Relaxed structures from a DFT study of interstitial Pd inside the layer in free-standing monolayer 2H-MoS2

They can include metastable forms and reference structures, such as a clean host or a free molecule. Learned potentials proposed many of the starting structures, and made any amorphous part.

A slab (Mo36PdS72), relaxed in HSE06:
109
Lattice="18.902 0 0 -9.451 16.3696 0 0 0 19" pbc="T T F"
S 6.367 1.837 7.949
S 9.468 1.832 7.949
S 1.619 4.623 7.931
S 7.906 4.576 7.949
S -1.572 4.736 7.878
S -3.167 7.318 7.945
S 0.018 7.323 7.942
S 3.175 7.296 7.944
S 6.329 7.302 7.948
S 9.462 7.305 7.948
S -4.715 10.002 7.942
S -1.573 9.991 7.939
S 1.556 9.979 7.937
S 4.71 9.985 7.944
S 3.047 12.642 7.932
S -3.096 12.689 7.936
S -0.02 12.689 7.935
S -7.482 15.346 7.863
S 4.413 15.31 7.861
S -4.499 15.407 7.908
S -1.52 15.434 7.934
S 1.483 15.42 7.938
S 7.521 15.376 7.902
S 15.804 1.74 8.025
S 3.251 1.836 7.978
S 12.588 1.815 7.958
S -0.004 1.941 7.952
S 14.177 4.54 7.959
S 4.772 4.58 7.95
S 11.035 4.566 7.952
S 12.596 7.292 7.951
S 7.885 10.042 7.954
S 11.02 10.04 7.953
S -6.217 12.697 7.951
S 6.203 12.688 7.955
S 9.456 12.833 7.975
Pd 0.954 0.243 9.483
Mo 17.499 0.643 9.499
Mo 11.032 2.74 9.499
Mo 14.163 2.718 9.5
Mo 4.805 2.761 9.496
Mo 7.918 2.754 9.498
Mo 1.656 2.867 9.496
Mo -1.552 3.088 9.499
Mo -3.158 5.519 9.499
Mo 0.023 5.536 9.498
Mo 3.186 5.498 9.497
Mo 6.337 5.489 9.498
Mo 9.469 5.486 9.498
Mo 12.608 5.471 9.499
Mo -4.732 8.205 9.498
Mo -1.572 8.2 9.499
Mo 1.588 8.195 9.498
Mo 4.741 8.19 9.498
Mo 7.895 8.218 9.498
Mo 11.027 8.213 9.498
Mo -6.272 10.904 9.497
Mo -3.131 10.892 9.498
Mo -0.01 10.887 9.499
Mo 3.11 10.863 9.499
Mo 6.267 10.895 9.498
Mo 9.453 10.976 9.497
Mo -7.75 13.645 9.492
Mo -4.616 13.611 9.496
Mo -1.55 13.612 9.498
Mo 1.515 13.592 9.499
Mo 4.557 13.554 9.499
Mo 7.752 13.625 9.497
Mo 5.827 16.097 9.5
Mo -5.972 16.293 9.493
Mo 3.01 16.326 9.5
Mo -3.03 16.357 9.497
Mo -0.011 16.363 9.499
S 15.804 1.741 10.975
S 3.25 1.834 11.012
S 6.365 1.837 11.045
S 9.467 1.832 11.049
S 12.587 1.816 11.042
S -0.003 1.941 11.04
S 14.177 4.541 11.04
S 4.771 4.579 11.044
S 7.905 4.576 11.047
S 11.034 4.567 11.046
S 6.329 7.302 11.048
S 9.462 7.306 11.048
S 12.595 7.293 11.046
S 7.886 10.042 11.041
S 11.019 10.041 11.042
S -6.22 12.701 11.04
S 6.205 12.688 11.041
S 9.459 12.834 11.015
S 1.62 4.621 11.063
S -1.572 4.737 11.119
S -3.167 7.319 11.052
S 0.018 7.323 11.055
S 3.175 7.295 11.051
S -4.716 10.003 11.054
S -1.573 9.991 11.058
S 1.556 9.979 11.06
S 4.711 9.985 11.053
S 3.048 12.641 11.066
S -3.098 12.69 11.06
S -0.02 12.689 11.062
S 4.413 15.309 11.139
S -7.492 15.353 11.114
S -4.503 15.408 11.084
S -1.522 15.435 11.063
S 1.482 15.42 11.062
S 7.524 15.375 11.096

A slab (Mo36PdS72, charge -1, net moment 1 μB), relaxed in r2SCAN+rVV10:
109
Lattice="19.0338 0 0 -9.5169 16.4837 0 0 0 19" pbc="T T F"
S 6.404 1.847 7.943
S 9.538 1.843 7.942
S 12.69 1.825 7.949
S 0.019 2.003 7.934
S 4.797 4.62 7.945
S 7.959 4.603 7.944
S 11.119 4.591 7.947
S 1.635 4.709 7.909
S -1.586 4.78 7.872
S 9.529 7.348 7.942
S 12.689 7.338 7.944
S -3.188 7.383 7.937
S 0.014 7.395 7.936
S 3.196 7.375 7.934
S 6.368 7.352 7.941
S -4.752 10.08 7.935
S -1.587 10.077 7.933
S 1.564 10.069 7.93
S 4.74 10.065 7.935
S 7.93 10.098 7.945
S 11.099 10.098 7.946
S 3.079 12.744 7.927
S -6.275 12.795 7.933
S -3.127 12.789 7.932
S -0.019 12.792 7.93
S 6.255 12.775 7.941
S 4.476 15.425 7.855
S -7.629 15.462 7.88
S -4.558 15.516 7.892
S -1.537 15.548 7.929
S 1.505 15.535 7.932
S 7.651 15.475 7.9
S 15.919 1.739 8.02
S 3.267 1.861 7.969
S 14.287 4.571 7.951
S 9.518 12.88 7.959
Pd 1.013 0.423 9.465
Mo 17.67 0.652 9.495
Mo 14.278 2.733 9.5
Mo 4.829 2.782 9.494
Mo 7.971 2.768 9.499
Mo 11.117 2.752 9.5
Mo 1.681 2.965 9.491
Mo -1.57 3.119 9.498
Mo 6.377 5.528 9.498
Mo 9.537 5.517 9.499
Mo 12.704 5.504 9.5
Mo -3.176 5.574 9.499
Mo 0.026 5.596 9.498
Mo 3.202 5.572 9.497
Mo -4.765 8.268 9.499
Mo -1.586 8.275 9.5
Mo 1.598 8.275 9.5
Mo 4.772 8.261 9.499
Mo 7.946 8.267 9.498
Mo 11.108 8.261 9.498
Mo -6.319 10.989 9.497
Mo -3.158 10.978 9.499
Mo -0.012 10.979 9.501
Mo 3.132 10.951 9.5
Mo 6.304 10.973 9.498
Mo 9.511 11.028 9.495
Mo -7.843 13.685 9.487
Mo -4.668 13.715 9.496
Mo -1.563 13.717 9.5
Mo 1.533 13.696 9.501
Mo 4.609 13.655 9.499
Mo 7.826 13.691 9.495
Mo 5.91 16.206 9.499
Mo -6.026 16.403 9.489
Mo 3.053 16.438 9.501
Mo -3.069 16.466 9.497
Mo -0.008 16.48 9.501
S 15.92 1.741 10.978
S 3.263 1.858 11.013
S 0.023 1.996 11.043
S 4.796 4.617 11.048
S 14.287 4.572 11.049
S 7.932 10.1 11.049
S 11.098 10.101 11.048
S 9.523 12.884 11.025
S 6.4 1.847 11.051
S 9.536 1.844 11.058
S 12.69 1.825 11.053
S 7.958 4.603 11.054
S 11.118 4.592 11.052
S 1.635 4.702 11.082
S -1.585 4.778 11.125
S 9.529 7.349 11.055
S 12.688 7.339 11.054
S -3.188 7.383 11.063
S 0.015 7.393 11.063
S 3.196 7.373 11.063
S 6.369 7.352 11.056
S -4.755 10.082 11.062
S -1.588 10.077 11.068
S 1.565 10.068 11.071
S 4.742 10.065 11.064
S 3.08 12.744 11.074
S -6.282 12.802 11.054
S -3.131 12.791 11.065
S -0.02 12.792 11.072
S 6.259 12.777 11.054
S 4.479 15.425 11.145
S -7.648 15.475 11.08
S -4.568 15.518 11.097
S -1.541 15.549 11.07
S 1.505 15.535 11.07
S 7.657 15.477 11.091

A slab (Mo36PdS72, charge -1, net moment 3 μB), relaxed in r2SCAN+rVV10:
109
Lattice="19.0338 0 0 -9.5169 16.4837 0 0 0 19" pbc="T T F"
S 6.396 1.845 7.946
S 9.535 1.842 7.942
S -0.01 2.014 7.948
S 4.792 4.609 7.948
S 7.956 4.599 7.945
S 11.118 4.59 7.948
S 1.622 4.69 7.92
S -1.59 4.813 7.867
S 6.367 7.344 7.942
S 9.528 7.344 7.944
S 12.687 7.34 7.945
S -3.19 7.399 7.935
S 0.015 7.404 7.935
S 3.193 7.36 7.938
S -4.751 10.085 7.935
S -1.585 10.085 7.931
S 1.568 10.068 7.93
S 4.742 10.056 7.937
S 7.935 10.093 7.949
S 11.102 10.096 7.947
S 3.08 12.742 7.928
S -6.273 12.794 7.94
S -3.127 12.792 7.932
S -0.019 12.793 7.928
S 6.251 12.767 7.938
S 4.482 15.421 7.851
S -7.631 15.464 7.895
S -4.563 15.516 7.897
S -1.539 15.549 7.929
S 1.506 15.533 7.931
S 7.661 15.468 7.928
S 12.69 1.822 7.951
S 15.927 1.752 8.009
S 3.248 1.853 7.979
S 14.289 4.578 7.954
S 9.514 12.879 7.968
Pd 0.976 0.354 9.505
Mo 17.633 0.71 9.501
Mo 14.277 2.736 9.5
Mo 4.822 2.777 9.501
Mo 7.966 2.765 9.5
Mo 11.115 2.751 9.5
Mo 1.654 2.936 9.501
Mo -1.577 3.165 9.501
Mo 6.373 5.521 9.5
Mo 9.535 5.513 9.5
Mo 12.703 5.507 9.5
Mo -3.175 5.597 9.5
Mo 0.017 5.61 9.5
Mo 3.2 5.553 9.5
Mo -4.767 8.276 9.5
Mo -1.587 8.286 9.5
Mo 1.598 8.274 9.5
Mo 4.771 8.251 9.5
Mo 7.945 8.26 9.5
Mo 11.106 8.26 9.5
Mo 3.135 10.948 9.5
Mo -6.317 10.985 9.5
Mo -3.156 10.982 9.5
Mo -0.009 10.982 9.5
Mo 6.307 10.965 9.5
Mo 9.519 11.021 9.5
Mo -7.831 13.696 9.501
Mo -4.665 13.714 9.5
Mo -1.563 13.717 9.5
Mo 1.53 13.697 9.5
Mo 4.611 13.652 9.5
Mo 7.818 13.657 9.5
Mo 5.902 16.209 9.5
Mo -6.032 16.395 9.501
Mo 3.054 16.431 9.5
Mo -3.071 16.467 9.5
Mo -0.008 16.479 9.5
S 12.69 1.822 11.049
S 15.927 1.753 10.992
S 3.249 1.853 11.023
S 14.289 4.578 11.046
S 9.514 12.878 11.034
S 6.397 1.845 11.054
S 9.535 1.842 11.058
S -0.012 2.016 11.055
S 4.793 4.609 11.053
S 7.956 4.599 11.055
S 11.118 4.59 11.052
S 1.622 4.691 11.082
S -1.59 4.814 11.133
S 6.367 7.344 11.058
S 9.528 7.344 11.056
S 12.687 7.34 11.055
S -3.19 7.399 11.064
S 0.015 7.405 11.065
S 3.193 7.361 11.063
S -4.751 10.085 11.064
S -1.585 10.085 11.068
S 1.568 10.068 11.07
S 4.742 10.056 11.064
S 7.935 10.092 11.052
S 11.102 10.096 11.053
S 3.08 12.743 11.072
S -6.273 12.793 11.06
S -3.126 12.792 11.067
S -0.019 12.793 11.071
S 6.251 12.766 11.063
S 4.482 15.421 11.149
S -7.627 15.462 11.11
S -4.561 15.516 11.103
S -1.539 15.549 11.07
S 1.506 15.533 11.069
S 7.66 15.468 11.073

A slab (Mo36PdS72, charge -1, net moment 3 μB), relaxed in HSE06:
109
Lattice="18.902 0 0 -9.451 16.3696 0 0 0 19" pbc="T T F"
S 1.605 4.653 7.931
S -1.582 4.79 7.877
S -3.17 7.346 7.944
S 3.168 7.304 7.946
S 0.014 7.355 7.941
S -4.715 10.01 7.943
S -1.572 10.011 7.939
S 1.558 9.995 7.938
S 4.707 9.98 7.945
S 3.058 12.65 7.935
S -3.098 12.696 7.939
S -0.014 12.7 7.936
S 6.203 12.67 7.942
S -7.537 15.338 7.893
S 4.447 15.309 7.862
S -4.514 15.399 7.906
S -1.521 15.435 7.937
S 1.497 15.423 7.939
S 7.599 15.355 7.941
S 15.817 1.747 8.018
S 3.224 1.829 7.991
S 6.352 1.827 7.955
S 9.467 1.826 7.951
S 12.599 1.811 7.96
S -0.026 2.01 7.959
S 14.182 4.546 7.962
S 4.755 4.572 7.956
S 7.897 4.564 7.953
S 11.035 4.558 7.955
S 6.32 7.289 7.951
S 9.459 7.291 7.952
S 12.597 7.287 7.953
S 7.879 10.02 7.958
S 11.025 10.022 7.955
S -6.221 12.693 7.951
S 9.457 12.788 7.978
Pd 0.971 0.306 9.502
Mo 17.507 0.707 9.5
Mo 7.91 2.743 9.5
Mo 11.035 2.732 9.5
Mo 14.173 2.718 9.5
Mo 4.787 2.753 9.5
Mo 1.637 2.901 9.501
Mo -1.569 3.145 9.5
Mo 3.174 5.51 9.5
Mo 6.326 5.478 9.5
Mo 9.465 5.473 9.5
Mo 12.609 5.467 9.5
Mo -3.163 5.556 9.5
Mo 0.009 5.579 9.5
Mo -4.735 8.216 9.5
Mo -1.575 8.227 9.5
Mo 1.586 8.214 9.5
Mo 4.735 8.188 9.5
Mo 7.888 8.2 9.5
Mo 11.027 8.199 9.5
Mo -6.269 10.9 9.5
Mo -3.13 10.901 9.5
Mo -0.007 10.901 9.5
Mo 3.113 10.869 9.5
Mo 6.26 10.883 9.5
Mo 9.455 10.941 9.5
Mo 7.756 13.549 9.5
Mo -7.761 13.603 9.501
Mo -4.621 13.609 9.5
Mo -1.547 13.616 9.5
Mo 1.523 13.598 9.5
Mo 4.576 13.552 9.5
Mo 5.86 16.096 9.5
Mo -5.977 16.271 9.501
Mo -3.04 16.346 9.5
Mo 3.031 16.319 9.5
Mo -0.005 16.361 9.5
S 15.817 1.747 10.982
S 3.224 1.829 11.01
S 6.353 1.827 11.046
S 9.468 1.826 11.049
S 12.599 1.811 11.04
S -0.026 2.01 11.042
S 14.182 4.546 11.039
S 4.755 4.572 11.045
S 7.897 4.564 11.047
S 11.035 4.557 11.045
S 6.32 7.289 11.05
S 9.459 7.291 11.049
S 12.597 7.287 11.048
S 7.879 10.02 11.043
S 11.025 10.022 11.045
S 9.457 12.788 11.023
S 1.604 4.653 11.07
S -1.582 4.79 11.124
S -3.17 7.346 11.056
S 3.168 7.304 11.054
S 0.014 7.355 11.059
S -4.715 10.009 11.057
S -1.572 10.011 11.061
S 1.558 9.995 11.063
S 4.707 9.98 11.056
S 3.058 12.65 11.065
S -6.22 12.693 11.05
S -3.097 12.696 11.061
S -0.014 12.7 11.064
S 6.203 12.67 11.058
S -7.537 15.337 11.108
S 4.447 15.309 11.138
S -4.513 15.399 11.095
S -1.521 15.435 11.063
S 1.497 15.423 11.061
S 7.599 15.355 11.06

A slab (Mo36PdS72, charge -2), relaxed in r2SCAN+rVV10:
109
Lattice="19.0338 0 0 -9.5169 16.4837 0 0 0 19" pbc="T T F"
Pd -6.346 16.481 7.271
S 3.171 1.944 8.533
S -8.032 15.509 8.533
S -4.661 15.509 8.533
S -0.014 1.837 8.591
S 6.355 1.837 8.591
S 9.525 1.83 8.612
S 12.688 1.829 8.62
S 15.85 1.83 8.613
S -1.592 4.586 8.613
S 1.576 4.606 8.601
S 4.765 4.606 8.601
S 7.934 4.586 8.612
S 11.103 4.578 8.619
S 14.272 4.578 8.619
S -3.173 7.325 8.62
S -0.002 7.333 8.621
S 3.171 7.336 8.619
S 6.344 7.333 8.62
S 9.515 7.325 8.62
S 12.688 7.323 8.619
S -4.755 10.064 8.613
S -1.581 10.068 8.621
S 1.587 10.073 8.625
S 4.755 10.073 8.625
S 7.923 10.067 8.62
S 11.097 10.064 8.612
S -6.346 12.806 8.591
S -3.154 12.798 8.602
S 0.008 12.814 8.62
S 3.171 12.817 8.625
S 6.333 12.814 8.619
S 9.495 12.798 8.601
S -1.559 15.56 8.602
S 1.592 15.563 8.621
S 4.75 15.563 8.621
S 7.9 15.56 8.601
Mo 3.171 -0.001 10.076
Mo 6.363 0 10.134
Mo 19.012 0 10.134
Mo 1.574 2.762 10.134
Mo 4.768 2.762 10.133
Mo -4.751 13.718 10.134
Mo 11.093 13.717 10.134
Mo 12.688 -0.001 10.174
Mo 7.933 2.748 10.154
Mo 11.102 2.747 10.169
Mo 14.273 2.747 10.169
Mo 17.442 2.748 10.155
Mo -0.004 5.499 10.166
Mo 3.171 5.498 10.16
Mo 6.345 5.499 10.165
Mo 9.516 5.494 10.169
Mo 12.688 5.493 10.171
Mo 15.859 5.494 10.169
Mo -1.588 8.241 10.174
Mo 1.584 8.242 10.175
Mo 4.757 8.242 10.175
Mo 7.929 8.24 10.174
Mo 11.102 8.239 10.169
Mo 14.274 8.239 10.17
Mo -3.17 10.983 10.166
Mo 0 10.987 10.175
Mo 3.171 10.988 10.178
Mo 6.341 10.987 10.175
Mo 9.511 10.983 10.166
Mo 12.688 10.984 10.155
Mo -1.583 13.732 10.161
Mo 1.587 13.734 10.175
Mo 4.755 13.734 10.175
Mo 7.925 13.733 10.161
Mo 0.004 16.481 10.166
Mo 6.337 16.482 10.166
S 3.171 1.807 11.642
S -7.912 15.579 11.642
S -4.78 15.579 11.643
S 0.004 1.828 11.693
S 6.338 1.828 11.693
S 9.511 1.832 11.715
S 12.688 1.833 11.723
S 15.864 1.832 11.715
S -1.587 4.573 11.715
S 1.585 4.572 11.707
S 4.756 4.572 11.707
S 7.928 4.573 11.714
S 11.101 4.577 11.722
S 14.274 4.577 11.722
S -3.176 7.324 11.723
S -0.002 7.323 11.725
S 3.171 7.321 11.722
S 6.343 7.323 11.724
S 9.517 7.323 11.723
S 12.688 7.325 11.722
S -4.763 10.075 11.715
S -1.589 10.073 11.725
S 1.584 10.071 11.729
S 4.758 10.071 11.729
S 7.931 10.072 11.724
S 11.105 10.075 11.715
S -6.346 12.825 11.693
S -3.179 12.823 11.708
S -0.005 12.821 11.723
S 3.171 12.82 11.729
S 6.346 12.821 11.723
S 9.52 12.823 11.708
S -1.593 15.569 11.708
S 1.583 15.568 11.725
S 4.758 15.568 11.725
S 7.935 15.569 11.708

A slab (Mo36PdS72, charge -2), relaxed in r2SCAN+rVV10:
109
Lattice="19.0338 0 0 -9.5169 16.4837 0 0 0 19" pbc="T T F"
Pd 1.583 0.916 7.202
S -0.039 1.853 8.643
S 3.212 1.854 8.642
S -7.931 15.523 8.642
S 6.361 1.836 8.681
S 9.523 1.833 8.689
S 12.685 1.832 8.69
S 15.846 1.836 8.683
S -1.598 4.59 8.682
S 1.586 4.589 8.664
S 4.771 4.591 8.682
S 7.937 4.582 8.692
S 11.104 4.58 8.695
S 14.27 4.582 8.693
S -3.175 7.33 8.69
S -0.001 7.331 8.682
S 3.174 7.331 8.682
S 6.348 7.33 8.689
S 9.518 7.326 8.695
S 12.689 7.326 8.695
S -4.756 10.069 8.689
S -1.585 10.074 8.687
S 1.587 10.075 8.686
S 4.758 10.074 8.688
S 7.929 10.069 8.69
S 11.103 10.067 8.692
S -6.34 12.804 8.681
S -3.168 12.817 8.682
S 0.002 12.82 8.686
S 3.172 12.82 8.686
S 6.341 12.817 8.683
S 9.513 12.805 8.682
S -4.749 15.563 8.664
S -1.58 15.567 8.682
S 1.587 15.568 8.688
S 4.754 15.567 8.683
S 7.922 15.563 8.665
Mo 6.347 0 10.226
Mo 9.518 -0.001 10.238
Mo 12.689 -0.001 10.239
Mo 15.86 0 10.228
Mo 7.937 2.747 10.24
Mo 11.104 2.748 10.244
Mo 14.27 2.747 10.242
Mo 1.586 2.752 10.201
Mo 4.782 2.761 10.233
Mo 17.427 2.761 10.234
Mo -3.175 5.5 10.241
Mo -0.001 5.496 10.227
Mo 3.174 5.496 10.226
Mo 6.348 5.5 10.24
Mo 9.519 5.496 10.246
Mo 12.688 5.495 10.247
Mo -4.758 8.242 10.244
Mo -1.585 8.243 10.239
Mo 1.587 8.243 10.235
Mo 4.758 8.243 10.238
Mo 7.931 8.242 10.244
Mo 11.103 8.24 10.246
Mo -6.341 10.984 10.241
Mo -3.171 10.989 10.238
Mo 0.001 10.99 10.238
Mo 3.172 10.99 10.238
Mo 6.344 10.989 10.239
Mo 9.514 10.984 10.241
Mo -4.758 13.735 10.226
Mo -1.585 13.737 10.234
Mo 1.587 13.736 10.238
Mo 4.759 13.737 10.235
Mo 7.93 13.735 10.227
Mo 11.104 13.712 10.233
Mo -6.34 16.481 10.2
Mo 9.513 16.481 10.202
S 0.003 1.831 11.75
S 3.172 1.831 11.749
S -7.93 15.57 11.749
S 6.349 1.828 11.786
S 9.519 1.829 11.794
S 12.688 1.828 11.794
S 15.859 1.829 11.787
S -1.585 4.584 11.787
S 1.587 4.566 11.766
S 4.758 4.584 11.786
S 7.93 4.578 11.794
S 11.103 4.578 11.798
S 14.276 4.579 11.795
S -3.17 7.329 11.794
S 0.003 7.322 11.784
S 3.171 7.322 11.784
S 6.343 7.329 11.794
S 9.516 7.327 11.798
S 12.691 7.327 11.798
S -4.755 10.074 11.794
S -1.584 10.074 11.79
S 1.587 10.073 11.788
S 4.757 10.074 11.79
S 7.928 10.074 11.794
S 11.103 10.074 11.794
S -6.34 12.819 11.786
S -3.174 12.825 11.784
S -0.001 12.821 11.788
S 3.174 12.822 11.788
S 6.348 12.825 11.785
S 9.514 12.82 11.786
S -4.769 15.574 11.766
S -1.591 15.568 11.784
S 1.586 15.566 11.79
S 4.764 15.568 11.785
S 7.942 15.574 11.767

A slab (Mo36PdS72, charge -2, net moment 2 μB), relaxed in r2SCAN+rVV10:
109
Lattice="19.0338 0 0 -9.5169 16.4837 0 0 0 19" pbc="T T F"
Pd 3.17 0.002 7.275
S 3.172 1.944 8.538
S -8.03 15.511 8.537
S -4.662 15.512 8.536
S -0.011 1.837 8.591
S 6.354 1.838 8.591
S 9.525 1.831 8.609
S 12.688 1.83 8.615
S 15.852 1.831 8.61
S -1.591 4.585 8.61
S 1.577 4.605 8.601
S 4.766 4.605 8.601
S 7.934 4.586 8.61
S 11.104 4.579 8.614
S 14.273 4.579 8.614
S -3.172 7.326 8.616
S -0.001 7.333 8.617
S 3.172 7.335 8.616
S 6.345 7.333 8.617
S 9.515 7.326 8.616
S 12.688 7.324 8.614
S -4.755 10.065 8.609
S -1.58 10.068 8.616
S 1.588 10.074 8.621
S 4.756 10.074 8.621
S 7.924 10.068 8.617
S 11.098 10.065 8.609
S -6.345 12.808 8.59
S -3.154 12.8 8.599
S 0.008 12.815 8.615
S 3.172 12.817 8.621
S 6.335 12.815 8.616
S 9.498 12.799 8.6
S -1.56 15.561 8.6
S 1.592 15.564 8.616
S 4.751 15.564 8.616
S 7.902 15.561 8.6
Mo 3.171 -0.001 10.081
Mo 6.364 0.002 10.135
Mo 19.012 0.001 10.136
Mo 1.573 2.763 10.136
Mo 4.77 2.764 10.136
Mo -4.751 13.718 10.134
Mo 11.094 13.717 10.135
Mo 12.688 -0.001 10.169
Mo 7.933 2.748 10.152
Mo 11.104 2.747 10.165
Mo 14.273 2.748 10.165
Mo 17.444 2.749 10.152
Mo -0.003 5.499 10.163
Mo 3.172 5.499 10.159
Mo 6.346 5.5 10.163
Mo 9.518 5.495 10.165
Mo 12.688 5.494 10.166
Mo 15.859 5.495 10.165
Mo -4.759 8.24 10.165
Mo -1.587 8.241 10.17
Mo 1.586 8.243 10.171
Mo 4.758 8.243 10.171
Mo 7.931 8.241 10.17
Mo 11.102 8.24 10.165
Mo -3.169 10.984 10.162
Mo 0.001 10.987 10.171
Mo 3.172 10.988 10.174
Mo 6.342 10.988 10.171
Mo 9.512 10.984 10.163
Mo 12.689 10.985 10.151
Mo -1.582 13.733 10.157
Mo 1.587 13.735 10.171
Mo 4.756 13.735 10.171
Mo 7.925 13.733 10.158
Mo 0.005 16.482 10.162
Mo 6.338 16.482 10.163
S 3.172 1.809 11.646
S -7.913 15.578 11.646
S -4.778 15.578 11.645
S 0.002 1.829 11.694
S 6.341 1.829 11.694
S 9.513 1.832 11.711
S 12.688 1.833 11.718
S 15.864 1.832 11.711
S -1.587 4.574 11.712
S 1.585 4.575 11.707
S 4.758 4.575 11.707
S 7.93 4.574 11.712
S 11.102 4.578 11.717
S 14.275 4.578 11.717
S -3.175 7.324 11.719
S -0.001 7.325 11.721
S 3.172 7.323 11.719
S 6.345 7.325 11.721
S 9.518 7.324 11.719
S 12.689 7.325 11.717
S -4.762 10.075 11.711
S -1.588 10.073 11.72
S 1.585 10.073 11.724
S 4.758 10.073 11.725
S 7.931 10.073 11.721
S 11.106 10.075 11.711
S -6.345 12.824 11.693
S -3.176 12.822 11.705
S -0.003 12.821 11.718
S 3.172 12.82 11.724
S 6.347 12.822 11.719
S 9.52 12.822 11.706
S -1.59 15.569 11.706
S 1.585 15.568 11.72
S 4.758 15.568 11.721
S 7.933 15.569 11.706

A slab (Mo36PdS72, charge -2), relaxed in HSE06:
109
Lattice="18.902 0 0 -9.451 16.3696 0 0 0 19" pbc="T T F"
Pd 0.007 0.009 7.247
S 3.167 1.835 8.63
S 15.733 1.836 8.63
S -0.002 1.934 8.572
S -1.583 4.583 8.641
S 1.581 4.583 8.641
S -6.279 12.717 8.641
S 6.278 12.719 8.641
S 9.45 12.718 8.63
S -7.781 15.411 8.572
S 7.783 15.413 8.573
S -4.697 15.457 8.641
S 4.696 15.458 8.642
S 6.309 1.827 8.655
S 9.45 1.822 8.663
S 12.592 1.827 8.655
S 4.73 4.56 8.655
S 7.879 4.555 8.663
S 11.021 4.556 8.663
S 14.169 4.56 8.655
S -3.154 7.291 8.662
S -0.001 7.291 8.66
S 3.153 7.29 8.662
S 6.298 7.283 8.663
S 9.45 7.277 8.663
S 12.603 7.282 8.663
S -4.72 10.003 8.662
S -1.572 10.012 8.666
S 1.571 10.013 8.667
S 4.718 10.003 8.663
S 7.873 10.001 8.655
S 11.028 10.002 8.655
S -3.143 12.734 8.66
S -0.001 12.734 8.667
S 3.142 12.733 8.66
S -1.566 15.464 8.662
S 1.566 15.465 8.663
Mo 0 0.006 10.089
Mo 3.168 0.009 10.163
Mo 6.305 0.006 10.198
Mo 9.45 0.007 10.208
Mo 12.596 0.006 10.198
Mo 15.733 0.009 10.163
Mo -1.588 2.749 10.163
Mo 1.586 2.749 10.162
Mo 4.728 2.736 10.188
Mo 7.877 2.735 10.204
Mo 11.024 2.735 10.204
Mo 14.172 2.736 10.188
Mo -3.153 5.467 10.198
Mo -0.001 5.469 10.191
Mo 3.152 5.467 10.198
Mo 6.301 5.464 10.204
Mo 9.45 5.463 10.207
Mo 12.599 5.464 10.204
Mo -4.727 8.191 10.207
Mo -1.575 8.192 10.207
Mo 1.574 8.192 10.208
Mo 4.725 8.191 10.208
Mo 7.875 8.19 10.204
Mo 11.026 8.189 10.204
Mo -6.299 10.915 10.198
Mo -3.149 10.919 10.207
Mo -0.001 10.919 10.211
Mo 3.148 10.919 10.208
Mo 6.297 10.916 10.198
Mo 9.45 10.916 10.188
Mo -7.87 13.63 10.163
Mo -4.721 13.645 10.191
Mo -1.575 13.647 10.208
Mo 1.574 13.647 10.208
Mo 4.72 13.645 10.192
Mo 7.869 13.631 10.163
S -0.001 1.794 11.658
S 3.145 1.822 11.714
S 6.293 1.827 11.74
S 9.45 1.824 11.749
S 12.608 1.827 11.74
S 15.756 1.823 11.715
S -1.573 4.546 11.729
S 1.571 4.546 11.729
S 4.722 4.546 11.74
S 14.177 4.546 11.74
S 7.876 4.554 11.749
S 11.025 4.554 11.749
S -3.153 7.281 11.748
S -0.001 7.274 11.746
S 3.152 7.28 11.748
S 6.299 7.282 11.749
S 9.45 7.28 11.749
S 12.601 7.282 11.749
S -4.729 10.009 11.748
S 4.727 10.009 11.749
S 7.881 10.015 11.74
S 11.021 10.015 11.74
S -6.306 12.744 11.729
S -3.157 12.742 11.746
S 3.156 12.741 11.746
S 6.305 12.745 11.73
S 9.45 12.743 11.715
S -7.903 15.482 11.658
S -4.734 15.467 11.729
S -1.576 15.469 11.749
S 1.575 15.469 11.749
S 4.733 15.467 11.73
S 7.903 15.482 11.659
S -1.575 10.01 11.752
S 1.573 10.011 11.753
S -0.001 12.737 11.753
